Relaxed structures from a DFT study of interstitial O at the Σ3 (112)[1-10] symmetric tilt grain boundary in fluorite CoSi2

They can include metastable forms and reference structures, such as a clean host or a free molecule. Learned potentials proposed many of the starting structures, and made any amorphous part.

A periodic cell (Co66OSi132), relaxed in r2SCAN with the first 27 atoms held:
199
Lattice="11.276 0 0 0 9.2068 0 0 0 24.1439" pbc="T T T"
Si 0.94 2.665 0.966
Si 4.698 2.665 0.966
Si 8.457 2.665 0.966
Co 0.94 4.941 1.145
Co 4.698 4.941 1.145
Co 8.457 4.941 1.145
Si 0.94 7.253 1.174
Si 4.698 7.253 1.174
Si 8.457 7.253 1.174
Si 0.94 2.049 22.768
Si 4.698 2.049 22.768
Si 8.457 2.049 22.768
Si 0.94 6.707 22.861
Si 4.698 6.707 22.861
Si 8.457 6.707 22.861
Co 0.94 4.336 22.952
Co 4.698 4.336 22.952
Co 8.457 4.336 22.952
Si 2.819 5.311 23.992
Si 6.578 5.311 23.992
Si 10.336 5.311 23.992
Co 2.819 7.699 24.004
Co 6.578 7.699 24.004
Co 10.336 7.699 24.004
Si 2.819 0.884 24.141
Si 6.578 0.884 24.141
Si 10.336 0.884 24.141
Co 2.819 1.855 2.005
Co 6.575 1.853 2.005
Co 10.338 1.854 2.006
Si 2.818 8.728 2.093
Si 6.576 8.726 2.093
Si 10.336 8.726 2.093
Si 2.819 4.18 2.21
Si 6.577 4.178 2.206
Si 10.337 4.179 2.206
Si 0.941 1.141 3.207
Si 4.694 1.141 3.207
Si 8.456 1.142 3.198
Co 0.939 8.062 3.249
Co 4.696 8.061 3.249
Co 8.456 8.061 3.247
Si 0.941 5.727 3.265
Si 4.696 5.726 3.265
Si 8.457 5.726 3.264
Si 2.819 2.637 4.259
Si 6.572 2.634 4.26
Si 10.342 2.635 4.26
Co 2.818 4.954 4.345
Co 6.575 4.952 4.337
Co 10.338 4.953 4.338
Si 6.576 7.267 4.348
Si 10.335 7.268 4.348
Si 2.817 7.266 4.353
Co 0.949 1.899 5.375
Co 4.688 1.898 5.375
Co 8.457 1.899 5.361
Si 0.939 4.195 5.418
Si 4.698 4.194 5.416
Si 8.457 4.201 5.406
Si 0.941 8.804 5.42
Si 4.698 8.803 5.42
Si 8.458 8.805 5.414
Si 2.818 1.142 6.503
Si 6.571 1.141 6.462
Si 10.342 1.142 6.462
Si 2.818 5.74 6.506
Si 6.574 5.745 6.492
Si 10.339 5.745 6.492
Co 2.819 8.045 6.522
Co 6.581 8.044 6.518
Co 10.333 8.045 6.519
Si 8.454 2.69 7.524
Si 0.957 2.659 7.57
Si 4.676 2.659 7.57
Co 0.931 4.974 7.582
Co 4.706 4.973 7.581
Co 8.457 5.003 7.57
Si 0.938 7.286 7.598
Si 4.699 7.285 7.597
Si 8.456 7.309 7.617
Co 6.562 1.916 8.636
Co 10.347 1.916 8.638
Si 2.818 4.191 8.633
Si 6.591 4.208 8.648
Si 10.321 4.209 8.649
Co 2.817 1.886 8.72
Si 2.817 8.819 8.673
Si 6.556 8.823 8.66
Si 10.353 8.823 8.661
Si 8.454 1.161 9.597
Si 0.879 5.702 9.712
Si 4.753 5.702 9.711
Si 8.454 5.769 9.69
Si 0.924 1.148 9.843
Si 4.711 1.148 9.843
Co 0.924 8.048 9.834
Co 4.71 8.047 9.834
Co 8.454 8.132 9.87
Si 2.816 7.117 10.572
Si 6.572 7.216 10.73
Si 10.336 7.217 10.731
Si 6.622 2.577 10.794
Si 10.287 2.578 10.794
Co 2.815 4.942 10.795
Si 2.816 2.638 10.855
Co 6.684 4.936 10.85
Co 10.223 4.935 10.851
Si 0.915 4.184 11.719
Si 4.716 4.185 11.717
Co 8.456 1.35 11.896
Si 8.455 3.804 11.976
Si 1.218 8.535 12.026
Si 4.414 8.531 12.027
Co 0.812 1.989 12.075
Co 4.82 1.992 12.074
Si 8.454 8.252 12.116
O 2.817 0.049 12.197
Si 2.816 6.369 12.966
Si 6.581 6.435 13.033
Si 10.327 6.438 13.034
Co 2.817 3.988 13.082
Si 2.816 1.596 13.153
Co 6.48 4.13 13.161
Co 10.428 4.134 13.164
Si 6.719 1.866 13.271
Si 10.189 1.869 13.273
Co 0.952 7.32 13.999
Co 4.682 7.317 13.999
Co 8.454 7.245 14.091
Si 0.856 0.444 14.23
Si 4.776 0.442 14.231
Si 8.455 0.351 14.223
Si 8.454 4.942 14.236
Si 0.989 4.99 14.236
Si 4.645 4.988 14.237
Si 2.818 8.014 15.225
Si 6.56 8.001 15.241
Si 10.35 8.002 15.24
Co 2.817 1.086 15.313
Co 6.61 1.098 15.35
Si 2.817 3.414 15.301
Si 6.582 3.44 15.334
Si 10.327 3.441 15.336
Co 10.3 1.099 15.35
Si 0.937 6.543 16.285
Si 4.699 6.542 16.285
Si 8.456 6.526 16.331
Si 0.938 1.909 16.414
Si 4.696 1.908 16.414
Co 0.95 4.226 16.37
Co 4.684 4.226 16.371
Co 8.454 4.226 16.39
Si 8.455 1.919 16.453
Co 2.818 7.287 17.392
Co 6.57 7.288 17.413
Co 10.342 7.289 17.412
Si 2.819 0.387 17.491
Si 6.584 0.385 17.514
Si 10.33 0.386 17.515
Si 2.817 4.985 17.47
Si 6.567 4.983 17.472
Si 10.342 4.983 17.472
Si 0.945 8.063 18.502
Si 4.691 8.063 18.502
Si 8.456 8.061 18.507
Co 0.94 1.165 18.59
Co 4.697 1.164 18.589
Co 8.456 1.163 18.616
Si 0.94 3.469 18.555
Si 4.697 3.469 18.556
Si 8.456 3.471 18.568
Si 2.819 6.534 19.584
Si 6.577 6.529 19.593
Si 10.338 6.529 19.593
Si 2.818 1.936 19.675
Si 6.573 1.934 19.684
Si 10.339 1.934 19.684
Co 2.818 4.229 19.658
Co 6.574 4.225 19.664
Co 10.339 4.225 19.663
Si 0.942 0.412 20.729
Si 4.699 0.412 20.729
Si 8.458 0.408 20.742
Si 0.941 5.016 20.729
Si 4.696 5.016 20.728
Si 8.457 5.013 20.728
Co 0.943 7.309 20.677
Co 4.697 7.309 20.677
Co 8.458 7.304 20.681
Si 2.821 8.086 21.71
Si 6.578 8.085 21.71
Si 10.339 8.085 21.71
Si 2.819 3.564 21.827
Si 6.577 3.563 21.831
Si 10.337 3.563 21.831
Co 2.819 1.164 21.91
Co 6.577 1.161 21.916
Co 10.338 1.161 21.916

A periodic cell (Co66OSi132), relaxed in r2SCAN with the first 27 atoms held:
199
Lattice="11.276 0 0 0 9.2068 0 0 0 24.1439" pbc="T T T"
Si 0.94 2.665 0.966
Si 4.698 2.665 0.966
Si 8.457 2.665 0.966
Co 0.94 4.941 1.145
Co 4.698 4.941 1.145
Co 8.457 4.941 1.145
Si 0.94 7.253 1.174
Si 4.698 7.253 1.174
Si 8.457 7.253 1.174
Si 0.94 2.049 22.768
Si 4.698 2.049 22.768
Si 8.457 2.049 22.768
Si 0.94 6.707 22.861
Si 4.698 6.707 22.861
Si 8.457 6.707 22.861
Co 0.94 4.336 22.952
Co 4.698 4.336 22.952
Co 8.457 4.336 22.952
Si 2.819 5.311 23.992
Si 6.578 5.311 23.992
Si 10.336 5.311 23.992
Co 2.819 7.699 24.004
Co 6.578 7.699 24.004
Co 10.336 7.699 24.004
Si 2.819 0.884 24.141
Si 6.578 0.884 24.141
Si 10.336 0.884 24.141
Co 2.818 1.859 2.003
Co 6.575 1.857 2.003
Co 10.337 1.857 2.002
Si 2.816 8.731 2.089
Si 6.573 8.729 2.089
Si 10.334 8.73 2.089
Si 2.818 4.185 2.208
Si 6.576 4.183 2.204
Si 10.337 4.184 2.204
Si 0.938 1.149 3.202
Si 4.693 1.148 3.202
Si 8.455 1.148 3.191
Co 0.936 8.069 3.245
Co 4.692 8.069 3.244
Co 8.451 8.068 3.241
Si 0.937 5.735 3.261
Si 4.691 5.735 3.261
Si 8.452 5.734 3.26
Si 10.337 2.649 4.25
Si 2.813 2.65 4.253
Si 6.569 2.647 4.252
Co 2.814 4.966 4.341
Co 6.57 4.964 4.334
Co 10.333 4.966 4.333
Si 2.813 7.279 4.349
Si 6.571 7.277 4.342
Si 10.33 7.28 4.342
Co 8.457 1.917 5.347
Co 0.939 1.919 5.363
Co 4.686 1.917 5.365
Si 0.934 4.217 5.415
Si 4.693 4.216 5.415
Si 8.451 4.218 5.401
Si 0.931 8.824 5.41
Si 4.689 8.822 5.41
Si 8.448 8.823 5.402
Si 6.572 1.16 6.44
Si 2.809 1.163 6.477
Si 10.334 1.164 6.456
Si 2.807 5.764 6.497
Si 6.562 5.765 6.487
Si 10.329 5.769 6.484
Co 2.809 8.068 6.514
Co 6.57 8.065 6.506
Co 10.321 8.068 6.507
Si 0.934 2.695 7.549
Si 8.46 2.718 7.509
Si 4.673 2.692 7.551
Co 0.918 5.008 7.579
Co 4.692 5.003 7.582
Co 8.449 5.028 7.562
Si 0.926 7.314 7.584
Si 4.688 7.311 7.589
Si 8.444 7.329 7.604
Co 10.334 1.946 8.632
Co 6.584 1.954 8.595
Si 2.801 4.244 8.64
Si 6.579 4.241 8.645
Si 10.312 4.237 8.648
Si 6.553 8.849 8.643
Si 10.325 8.854 8.642
Co 2.793 1.93 8.672
Si 2.804 8.851 8.661
Si 8.444 1.186 9.608
Si 4.723 1.181 9.688
Si 0.87 5.743 9.71
Si 4.712 5.743 9.71
Si 8.434 5.776 9.684
Si 0.923 1.178 9.792
Co 0.901 8.094 9.802
Co 4.703 8.076 9.819
Co 8.435 8.144 9.847
Si 2.775 7.24 10.634
Si 6.561 7.246 10.719
Si 10.306 7.249 10.711
Si 6.587 2.605 10.778
Si 10.278 2.591 10.797
Si 2.753 2.729 10.78
Co 2.771 5.032 10.823
Co 10.224 4.963 10.849
Co 6.655 4.967 10.854
Si 0.897 4.17 11.73
Si 4.69 4.197 11.69
Co 8.395 1.406 11.916
Co 4.709 1.989 11.876
Si 8.444 3.843 11.944
Co 0.828 1.899 12.046
Si 0.874 8.475 12.009
Si 4.455 8.334 12.072
Si 8.425 8.289 12.098
O 3.383 0.453 12.177
Si 2.812 6.38 12.961
Si 6.586 6.408 13.017
Si 10.33 6.45 13.014
Co 2.825 3.947 13.061
Co 6.466 4.083 13.138
Co 10.41 4.145 13.159
Si 2.781 1.672 13.256
Si 6.561 1.777 13.26
Si 10.19 1.865 13.258
Co 0.962 7.318 13.991
Co 4.694 7.274 14.033
Co 8.454 7.244 14.068
Si 0.898 0.425 14.217
Si 8.446 0.368 14.211
Si 4.649 4.947 14.241
Si 8.441 4.926 14.227
Si 0.987 4.973 14.232
Si 4.78 0.303 14.455
Si 2.807 7.979 15.244
Si 10.344 7.992 15.231
Co 2.851 1.063 15.346
Co 10.326 1.087 15.331
Si 2.823 3.398 15.304
Si 6.579 3.402 15.314
Si 10.338 3.432 15.322
Si 6.599 7.956 15.273
Co 6.621 1.067 15.39
Si 0.939 6.527 16.287
Si 4.705 6.504 16.315
Si 8.464 6.505 16.325
Si 0.947 1.895 16.423
Co 0.956 4.216 16.366
Co 4.688 4.197 16.375
Co 8.453 4.205 16.375
Si 4.711 1.897 16.465
Si 8.475 1.902 16.451
Co 2.82 7.262 17.406
Co 6.582 7.257 17.433
Co 10.345 7.275 17.402
Si 2.823 0.367 17.52
Si 6.593 0.36 17.543
Si 10.339 0.373 17.505
Si 2.821 4.962 17.479
Si 6.572 4.955 17.474
Si 10.34 4.965 17.467
Si 4.697 8.043 18.51
Si 8.466 8.045 18.51
Si 0.944 8.05 18.503
Co 4.703 1.143 18.617
Co 8.469 1.15 18.617
Co 0.941 1.152 18.595
Si 0.945 3.458 18.555
Si 4.701 3.452 18.57
Si 8.46 3.457 18.562
Si 2.821 6.517 19.596
Si 6.581 6.509 19.607
Si 10.34 6.519 19.59
Si 2.819 1.924 19.684
Si 6.583 1.92 19.691
Si 10.344 1.927 19.686
Co 2.821 4.214 19.664
Co 6.579 4.208 19.667
Co 10.341 4.216 19.658
Si 0.941 0.405 20.735
Si 4.701 0.401 20.748
Si 8.462 0.401 20.746
Si 0.941 5.008 20.728
Si 4.7 5.005 20.728
Si 8.46 5.005 20.727
Co 0.942 7.302 20.677
Co 4.699 7.298 20.683
Co 8.463 7.297 20.683
Si 2.82 8.082 21.71
Si 6.582 8.079 21.71
Si 10.341 8.081 21.712
Si 2.819 3.559 21.832
Si 6.579 3.557 21.836
Si 10.338 3.56 21.83
Co 2.818 1.158 21.916
Co 6.58 1.155 21.921
Co 10.339 1.159 21.918

A periodic cell (Co66OSi132), relaxed in r2SCAN with the first 27 atoms held:
199
Lattice="11.276 0 0 0 9.2068 0 0 0 24.1439" pbc="T T T"
Si 0.94 2.665 0.966
Si 4.698 2.665 0.966
Si 8.457 2.665 0.966
Co 0.94 4.941 1.145
Co 4.698 4.941 1.145
Co 8.457 4.941 1.145
Si 0.94 7.253 1.174
Si 4.698 7.253 1.174
Si 8.457 7.253 1.174
Si 0.94 2.049 22.768
Si 4.698 2.049 22.768
Si 8.457 2.049 22.768
Si 0.94 6.707 22.861
Si 4.698 6.707 22.861
Si 8.457 6.707 22.861
Co 0.94 4.336 22.952
Co 4.698 4.336 22.952
Co 8.457 4.336 22.952
Si 2.819 5.311 23.992
Si 6.578 5.311 23.992
Si 10.336 5.311 23.992
Co 2.819 7.699 24.004
Co 6.578 7.699 24.004
Co 10.336 7.699 24.004
Si 2.819 0.884 24.141
Si 6.578 0.884 24.141
Si 10.336 0.884 24.141
Co 2.819 1.849 1.998
Co 10.336 1.848 1.999
Co 6.577 1.85 2
Si 2.82 8.72 2.09
Si 6.576 8.721 2.09
Si 10.336 8.72 2.091
Si 2.82 4.171 2.205
Si 6.578 4.173 2.206
Si 10.336 4.169 2.201
Si 0.94 1.122 3.187
Si 4.698 1.124 3.189
Si 8.456 1.127 3.191
Co 0.94 8.045 3.241
Co 4.699 8.046 3.243
Co 8.454 8.049 3.239
Si 0.941 5.708 3.263
Si 4.7 5.709 3.264
Si 8.457 5.711 3.264
Si 2.821 2.611 4.248
Si 6.58 2.615 4.251
Si 10.338 2.613 4.25
Co 2.822 4.927 4.342
Co 6.581 4.932 4.343
Co 10.335 4.928 4.336
Si 2.82 7.236 4.333
Si 6.579 7.242 4.34
Si 10.333 7.238 4.327
Co 0.943 1.861 5.35
Co 4.7 1.864 5.351
Co 8.459 1.871 5.356
Si 0.939 4.155 5.397
Si 4.703 4.159 5.404
Si 8.46 4.17 5.417
Si 0.944 8.764 5.409
Si 4.708 8.766 5.412
Si 8.453 8.775 5.404
Si 2.822 1.087 6.435
Si 6.577 1.098 6.444
Si 10.338 1.098 6.445
Si 2.827 5.689 6.506
Si 6.589 5.701 6.504
Si 10.332 5.697 6.494
Co 2.831 7.991 6.498
Co 6.586 8.002 6.511
Co 10.324 8.002 6.485
Si 0.947 2.604 7.539
Si 4.698 2.612 7.537
Si 8.46 2.631 7.536
Si 0.933 7.202 7.521
Co 0.932 4.91 7.568
Co 4.718 4.92 7.58
Co 8.464 4.938 7.601
Si 4.707 7.218 7.585
Si 8.461 7.233 7.599
Co 2.824 1.812 8.623
Co 6.579 1.848 8.625
Co 10.343 1.862 8.63
Si 2.821 4.11 8.595
Si 2.819 8.739 8.646
Si 10.309 8.77 8.619
Si 6.59 4.142 8.664
Si 10.339 4.15 8.666
Si 6.581 8.751 8.65
Si 0.94 1.029 9.705
Si 4.705 1.049 9.687
Si 8.463 1.095 9.659
Si 0.924 5.586 9.738
Co 0.885 7.953 9.672
Si 4.734 5.579 9.753
Si 8.465 5.623 9.754
Co 4.716 7.959 9.82
Co 8.468 8.02 9.833
Si 2.805 7.038 10.472
Co 2.837 4.772 10.75
Si 6.609 7.13 10.682
Si 10.351 7.137 10.676
Si 2.822 2.433 10.79
Si 6.578 2.498 10.79
Si 10.345 2.505 10.794
Co 6.602 4.862 10.88
Co 10.322 4.87 10.885
Co 8.457 1.502 11.944
Si 4.658 3.932 11.908
Si 8.463 3.873 11.942
Si 0.986 3.964 11.884
Co 4.745 1.542 11.967
Co 0.905 1.587 11.982
O 2.398 7.681 12.027
Si 4.931 8.41 12.049
Si 0.806 8.466 12.034
Si 8.463 8.332 12.063
Si 6.586 6.572 13.054
Si 10.347 6.564 13.053
Si 2.83 2.045 13.248
Co 6.571 4.296 13.213
Co 10.357 4.282 13.217
Co 2.814 4.408 13.233
Si 6.601 1.991 13.266
Si 10.301 1.986 13.272
Si 2.805 6.61 13.367
Co 4.742 7.425 14.097
Co 8.461 7.372 14.079
Si 0.933 0.543 14.18
Si 4.696 0.54 14.171
Si 8.449 0.501 14.172
Co 0.821 7.428 14.229
Si 0.913 5.101 14.3
Si 4.727 5.077 14.291
Si 8.465 5.051 14.277
Co 2.82 1.219 15.322
Co 6.584 1.194 15.337
Co 10.318 1.194 15.343
Si 2.815 3.55 15.342
Si 6.578 3.527 15.346
Si 6.598 8.119 15.294
Si 10.26 8.135 15.338
Si 2.803 8.154 15.299
Si 10.334 3.526 15.351
Si 4.707 6.626 16.343
Si 8.447 6.602 16.342
Si 0.933 1.992 16.426
Si 4.702 1.999 16.427
Si 8.452 1.992 16.442
Co 0.935 4.296 16.434
Co 4.701 4.308 16.427
Co 8.455 4.297 16.421
Si 0.916 6.606 16.395
Co 2.821 7.361 17.437
Co 6.583 7.356 17.449
Si 2.818 0.464 17.494
Si 6.573 0.453 17.502
Si 10.328 0.452 17.51
Si 2.82 5.057 17.496
Si 6.579 5.055 17.503
Si 10.33 5.051 17.509
Co 10.31 7.352 17.473
Si 0.935 8.12 18.532
Si 4.698 8.123 18.528
Si 8.445 8.127 18.546
Co 0.938 1.214 18.596
Co 4.694 1.217 18.596
Co 8.45 1.219 18.606
Si 0.938 3.512 18.591
Si 4.696 3.516 18.585
Si 8.455 3.517 18.585
Si 2.817 6.574 19.61
Si 6.577 6.57 19.616
Si 10.332 6.564 19.627
Si 2.815 1.976 19.687
Si 6.572 1.976 19.689
Si 10.334 1.973 19.69
Co 2.817 4.269 19.676
Co 6.575 4.266 19.679
Co 10.335 4.261 19.682
Si 0.941 0.439 20.73
Si 4.697 0.441 20.729
Si 8.456 0.439 20.735
Si 0.939 5.046 20.746
Si 4.696 5.047 20.744
Si 8.455 5.044 20.745
Co 0.94 7.338 20.694
Co 4.698 7.34 20.693
Co 8.454 7.338 20.703
Si 2.82 8.11 21.723
Si 6.575 8.111 21.726
Si 10.338 8.11 21.725
Si 2.819 3.579 21.835
Si 6.577 3.578 21.837
Si 10.336 3.576 21.839
Co 2.819 1.182 21.909
Co 6.577 1.181 21.911
Co 10.337 1.179 21.91

A periodic cell (Co66OSi132), relaxed in r2SCAN with the first 27 atoms held:
199
Lattice="11.276 0 0 0 9.2068 0 0 0 24.1439" pbc="T T T"
Si 0.94 2.665 0.966
Si 4.698 2.665 0.966
Si 8.457 2.665 0.966
Co 0.94 4.941 1.145
Co 4.698 4.941 1.145
Co 8.457 4.941 1.145
Si 0.94 7.253 1.174
Si 4.698 7.253 1.174
Si 8.457 7.253 1.174
Si 0.94 2.049 22.768
Si 4.698 2.049 22.768
Si 8.457 2.049 22.768
Si 0.94 6.707 22.861
Si 4.698 6.707 22.861
Si 8.457 6.707 22.861
Co 0.94 4.336 22.952
Co 4.698 4.336 22.952
Co 8.457 4.336 22.952
Si 2.819 5.311 23.992
Si 6.578 5.311 23.992
Si 10.336 5.311 23.992
Co 2.819 7.699 24.004
Co 6.578 7.699 24.004
Co 10.336 7.699 24.004
Si 2.819 0.884 24.141
Si 6.578 0.884 24.141
Si 10.336 0.884 24.141
Co 2.818 1.847 2.002
Co 6.577 1.849 2.008
Co 10.337 1.848 2.002
Si 2.819 8.721 2.091
Si 6.577 8.721 2.088
Si 10.335 8.722 2.091
Si 2.82 4.167 2.201
Si 6.578 4.17 2.205
Si 10.336 4.166 2.201
Si 0.939 1.124 3.195
Si 4.696 1.129 3.202
Si 8.458 1.129 3.202
Co 0.938 8.045 3.24
Co 4.699 8.049 3.238
Co 8.454 8.05 3.238
Si 0.94 5.707 3.263
Si 4.7 5.709 3.263
Si 8.455 5.709 3.264
Si 2.816 2.608 4.258
Si 6.577 2.612 4.267
Si 10.34 2.608 4.259
Co 2.821 4.922 4.333
Co 6.577 4.928 4.341
Co 10.334 4.923 4.334
Si 2.822 7.232 4.319
Si 6.576 7.24 4.331
Si 10.331 7.233 4.32
Co 0.94 1.856 5.372
Co 4.688 1.87 5.377
Co 8.468 1.871 5.377
Si 0.939 4.151 5.389
Si 4.698 4.164 5.412
Si 8.456 4.165 5.412
Si 0.941 8.77 5.406
Si 4.708 8.777 5.402
Si 8.449 8.778 5.402
Si 2.818 1.101 6.493
Si 6.577 1.107 6.458
Si 10.337 1.103 6.493
Si 2.824 5.687 6.492
Si 6.577 5.702 6.5
Si 10.331 5.689 6.492
Co 2.835 8.001 6.473
Co 6.578 8.006 6.494
Co 10.321 8.002 6.474
Si 0.94 7.184 7.465
Si 0.937 2.606 7.553
Si 4.672 2.623 7.565
Si 8.478 2.623 7.565
Co 0.939 4.882 7.56
Co 4.702 4.932 7.585
Co 8.454 4.934 7.585
Si 4.704 7.234 7.575
Si 8.45 7.235 7.576
Co 6.576 1.874 8.634
Si 2.824 8.733 8.62
Si 10.327 8.734 8.621
Si 6.575 8.779 8.628
Co 2.781 1.838 8.736
Co 10.37 1.839 8.736
Si 2.834 4.146 8.664
Si 10.32 4.147 8.664
Si 6.577 4.161 8.666
Si 0.937 0.933 9.638
Co 0.937 7.808 9.61
Si 4.704 1.093 9.7
Si 8.447 1.093 9.701
Si 0.938 5.58 9.682
Si 4.737 5.659 9.723
Si 8.414 5.659 9.724
Co 4.714 8.027 9.789
Co 8.435 8.027 9.79
Si 2.829 7.171 10.629
Si 10.32 7.17 10.628
Si 6.575 7.178 10.692
Si 6.576 2.517 10.802
Si 2.854 2.616 10.874
Si 10.296 2.616 10.874
Co 2.905 4.937 10.857
Co 6.575 4.888 10.881
Co 10.246 4.936 10.857
O 0.934 0.568 11.35
Si 0.938 4.258 11.722
Si 0.937 8.171 11.921
Co 4.727 1.532 11.986
Co 8.424 1.534 11.987
Si 4.705 3.923 11.953
Si 8.447 3.924 11.954
Si 4.68 8.393 12.024
Si 8.471 8.395 12.024
Co 0.938 2.165 12.341
Si 2.828 6.509 13.003
Si 10.324 6.511 13.003
Si 6.575 6.587 13.026
Co 2.691 4.214 13.203
Co 10.461 4.217 13.205
Co 6.576 4.322 13.238
Si 2.941 1.967 13.337
Si 6.575 1.994 13.282
Si 10.21 1.97 13.337
Co 4.675 7.369 14.036
Co 8.476 7.37 14.035
Co 0.938 7.467 13.999
Si 4.72 0.478 14.197
Si 8.432 0.478 14.197
Si 0.937 0.565 14.274
Si 4.644 5.041 14.262
Si 8.508 5.042 14.262
Si 0.939 5.139 14.313
Si 6.576 8.084 15.24
Si 10.332 8.105 15.249
Co 6.576 1.177 15.346
Si 6.576 3.526 15.349
Si 2.821 8.104 15.251
Co 2.856 1.173 15.395
Co 10.296 1.174 15.395
Si 2.822 3.514 15.372
Si 10.33 3.514 15.373
Si 0.939 6.633 16.315
Si 4.698 6.608 16.307
Si 8.456 6.608 16.306
Si 0.939 1.982 16.44
Co 0.939 4.309 16.416
Co 4.693 4.301 16.415
Co 8.459 4.301 16.415
Si 4.719 1.989 16.458
Si 8.434 1.989 16.458
Co 2.821 7.348 17.416
Co 6.578 7.35 17.407
Co 10.334 7.349 17.415
Si 2.826 0.44 17.539
Si 6.578 0.443 17.512
Si 10.329 0.44 17.538
Si 2.819 5.049 17.505
Si 6.576 5.047 17.496
Si 10.334 5.049 17.505
Si 0.939 8.11 18.524
Si 4.701 8.11 18.519
Si 8.454 8.111 18.519
Co 0.939 1.209 18.606
Co 4.706 1.211 18.616
Co 8.449 1.212 18.617
Si 0.939 3.514 18.584
Si 4.699 3.516 18.582
Si 8.455 3.517 18.581
Si 2.819 6.57 19.599
Si 6.578 6.569 19.593
Si 10.337 6.57 19.598
Si 2.821 1.973 19.694
Si 6.577 1.974 19.7
Si 10.333 1.973 19.695
Co 2.817 4.264 19.678
Co 6.577 4.264 19.678
Co 10.337 4.264 19.678
Si 0.941 0.435 20.735
Si 4.7 0.433 20.74
Si 8.457 0.433 20.739
Si 0.94 5.044 20.742
Si 4.699 5.043 20.742
Si 8.456 5.043 20.742
Co 0.941 7.334 20.687
Co 4.7 7.333 20.687
Co 8.458 7.333 20.686
Si 2.822 8.104 21.72
Si 6.58 8.103 21.72
Si 10.338 8.104 21.719
Si 2.819 3.576 21.836
Si 6.578 3.577 21.836
Si 10.337 3.576 21.836
Co 2.819 1.176 21.914
Co 6.578 1.175 21.917
Co 10.338 1.176 21.914
